Relaxed surfaces of CoPd3Sc4Bi4 (P-43m)

Miller indices refer to the conventional cell with roughly a = 6.4 Å. A slab's termination, or an adsorbate's site, needn't be the most stable one. Unless it was free, the lattice is the bulk crystal's, which may come from another functional.

A (100) slab (8 Bi, 2 Co, 6 Pd and 8 Sc atoms, net moment 1.3 μB), relaxed in r2SCAN+rVV10:
24
Lattice="6.3809 0 0 0 6.3809 0 0 0 27.6618" pbc="T T F"
Pd 3.19 0 7.726
Bi 1.411 1.683 8.961
Bi 4.97 4.698 8.961
Sc 4.761 1.469 9.198
Sc 1.62 4.912 9.198
Co 0 0 10.619
Pd 3.19 3.19 10.635
Bi 4.833 1.549 12.225
Sc 1.574 1.566 12.155
Bi 1.548 4.832 12.225
Sc 4.807 4.815 12.155
Pd 3.19 0 13.833
Pd 0 3.19 13.829
Bi 1.549 1.548 15.437
Bi 4.832 4.833 15.437
Sc 4.815 1.574 15.507
Sc 1.566 4.807 15.507
Co 0 0 17.043
Pd 3.19 3.19 17.027
Sc 1.469 1.62 18.464
Sc 4.912 4.761 18.464
Bi 4.698 1.411 18.701
Bi 1.683 4.97 18.701
Pd 0 3.19 19.936

A (100) slab (8 Bi, 2 Co, 6 Pd and 8 Sc atoms, net moment 0.8 μB), relaxed in r2SCAN+rVV10 with the first 12 atoms held:
24
Lattice="6.3809 0 0 0 6.3809 0 0 0 26.0368" pbc="T T F"
Bi 4.836 1.545 10.56
Sc 1.565 1.565 10.581
Bi 1.545 4.836 10.56
Sc 4.815 4.815 10.581
Pd 3.19 0 12.206
Pd 0 3.19 12.206
Sc 4.815 1.565 13.831
Sc 1.565 4.815 13.831
Bi 1.545 1.545 13.851
Bi 4.836 4.836 13.851
Co 0 0 15.396
Pd 3.19 3.19 15.396
Bi 1.546 1.546 7.346
Bi 4.834 4.834 7.346
Sc 4.835 1.545 7.554
Sc 1.545 4.835 7.554
Co 0 0 8.987
Pd 3.19 3.19 9.01
Sc 1.543 1.543 16.893
Sc 4.838 4.838 16.893
Bi 4.836 1.545 16.976
Bi 1.545 4.836 16.976
Pd 3.19 0 18.405
Pd 0 3.19 18.405

A (110) slab (12 Bi, 3 Co, 9 Pd and 12 Sc atoms, net moment 2.1 μB), relaxed in r2SCAN+rVV10 with the first 12 atoms held:
36
Lattice="6.3809 0 0 0 9.0239 0 0 0 26.2511" pbc="T T F"
Pd 3.19 2.256 12.033
Sc 1.565 4.512 11.991
Bi 4.836 4.512 11.962
Pd 3.19 6.768 12.033
Sc 1.565 0 12.075
Bi 4.836 0 12.104
Co 0 0 14.289
Bi 1.545 2.185 14.289
Sc 4.815 2.214 14.289
Pd 0 4.512 14.289
Bi 1.545 6.839 14.289
Sc 4.815 6.81 14.289
Bi 4.951 0 7.23
Bi 4.982 4.512 7.389
Sc 1.702 0 7.683
Pd 3.229 2.233 7.654
Sc 1.628 4.512 7.71
Pd 3.229 6.791 7.654
Sc 4.786 2.298 9.74
Co 0.018 4.512 9.726
Sc 4.786 6.726 9.74
Pd 6.362 0 9.755
Bi 1.516 2.316 9.807
Bi 1.516 6.708 9.807
Sc 1.563 0 16.538
Bi 4.826 0 16.469
Pd 3.197 2.247 16.563
Sc 1.556 4.512 16.595
Bi 4.819 4.512 16.564
Pd 3.197 6.777 16.563
Sc 4.949 2.33 18.643
Co 0.232 4.512 18.634
Sc 4.949 6.694 18.643
Pd 0.065 0 18.684
Bi 1.705 2.298 19.047
Bi 1.705 6.726 19.047

A (210) slab (16 Bi, 4 Co, 12 Pd and 16 Sc atoms, net moment 3.2 μB), relaxed in r2SCAN+rVV10 with the first 20 atoms held:
48
Lattice="6.3809 0 0 0 14.2681 0 0 0 27.7413" pbc="T T F"
Pd 3.19 0 11.73
Pd 0 7.134 11.73
Sc 1.565 2.154 12.404
Bi 4.836 2.163 12.376
Bi 1.545 9.342 12.466
Sc 4.815 9.314 12.457
Pd 3.19 4.28 13.157
Co 0 11.414 13.157
Bi 1.545 13.487 13.848
Sc 1.565 6.407 13.911
Bi 4.836 6.398 13.938
Sc 4.815 13.515 13.857
Pd 0 1.427 14.584
Pd 3.19 8.561 14.584
Bi 4.836 10.724 15.23
Bi 1.545 3.635 15.32
Sc 4.815 3.607 15.311
Sc 1.565 10.714 15.257
Co 0 5.707 16.011
Pd 3.19 12.841 16.011
Pd 3.318 1.494 7.713
Bi 5.077 3.606 8.041
Sc 1.727 3.385 8.453
Pd 3.272 5.64 9.015
Bi 4.964 7.922 9.329
Bi 1.467 0.551 9.556
Sc 4.828 0.815 9.692
Sc 1.727 7.769 9.746
Co 0.059 2.8 10.306
Pd 3.242 9.905 10.414
Bi 1.528 4.926 11.028
Sc 4.81 4.946 10.959
Bi 4.908 12.121 10.973
Sc 1.586 12.121 11.13
Sc 4.874 7.803 16.644
Bi 4.823 0.707 16.729
Sc 1.574 0.716 16.778
Bi 1.621 7.765 16.837
Pd 0.068 10.061 17.338
Pd 3.229 2.888 17.439
Sc 1.562 4.963 18.018
Sc 4.975 12.266 18.021
Bi 4.765 5.198 18.163
Bi 1.714 12.1 18.39
Co 0.268 0.071 18.682
Sc 5.032 2.195 19.305
Bi 1.815 1.974 19.817
Pd 0.129 4.141 20.035

A (310) slab (24 Bi, 6 Co, 18 Pd and 24 Sc atoms, net moment 3.1 μB), relaxed in r2SCAN+rVV10 with the first 36 atoms held:
72
Lattice="6.3809 0 0 0 20.1781 0 0 0 28.0158" pbc="T T F"
Sc 1.565 13.135 11.448
Bi 4.836 13.148 11.422
Sc 1.565 3.008 11.523
Bi 4.836 2.995 11.549
Co 0 8.071 11.486
Pd 0 18.16 11.486
Sc 4.815 0.038 12.513
Bi 1.545 0.064 12.526
Pd 3.19 5.045 12.495
Bi 1.545 10.025 12.463
Sc 4.815 10.051 12.476
Pd 3.19 15.134 12.495
Bi 4.836 7.094 13.44
Co 0 2.018 13.503
Sc 1.565 7.081 13.466
Pd 0 12.107 13.503
Sc 1.565 17.133 13.541
Bi 4.836 17.12 13.567
Bi 1.545 3.972 14.481
Sc 4.815 3.998 14.494
Pd 3.19 9.08 14.512
Bi 1.545 14.188 14.544
Sc 4.815 14.162 14.531
Pd 3.19 19.169 14.512
Sc 1.565 1.028 15.484
Bi 4.836 1.041 15.458
Pd 0 6.053 15.521
Co 0 16.143 15.521
Sc 1.565 11.079 15.559
Bi 4.836 11.066 15.585
Pd 3.19 3.027 16.53
Sc 4.815 8.109 16.549
Pd 3.19 13.116 16.53
Bi 1.545 18.097 16.498
Sc 4.815 18.123 16.511
Bi 1.545 8.135 16.562
Bi 4.954 14.962 7.374
Sc 1.715 14.805 7.71
Co 0.178 0.165 7.801
Bi 1.849 2.14 8.228
Bi 1.535 11.974 8.405
Pd 3.186 16.962 8.508
Sc 4.839 12.126 8.585
Sc 5.079 1.84 8.652
Bi 4.801 19.078 9.311
Bi 4.836 9.002 9.424
Co 0.037 14.047 9.46
Sc 1.596 19.242 9.5
Pd 0.113 3.993 9.579
Sc 1.524 9.105 9.594
Bi 1.645 6.189 10.368
Sc 4.791 16.068 10.391
Pd 3.234 0.987 10.498
Sc 4.872 6.126 10.545
Pd 3.206 11.083 10.503
Bi 1.51 16.084 10.463
Sc 1.551 15.157 17.43
Pd 0.076 0.088 17.465
Sc 1.603 4.956 17.517
Co 0.093 10.122 17.542
Bi 4.831 15.183 17.497
Bi 4.857 5.052 17.699
Sc 4.999 2.198 18.353
Pd 3.218 7.142 18.449
Pd 3.176 17.104 18.393
Sc 4.899 11.939 18.467
Bi 1.613 12.113 18.594
Bi 1.735 2.035 18.756
Sc 1.663 9.217 19.349
Pd 6.366 14.085 19.377
Bi 5.073 8.943 19.647
Pd 3.376 10.962 20.346
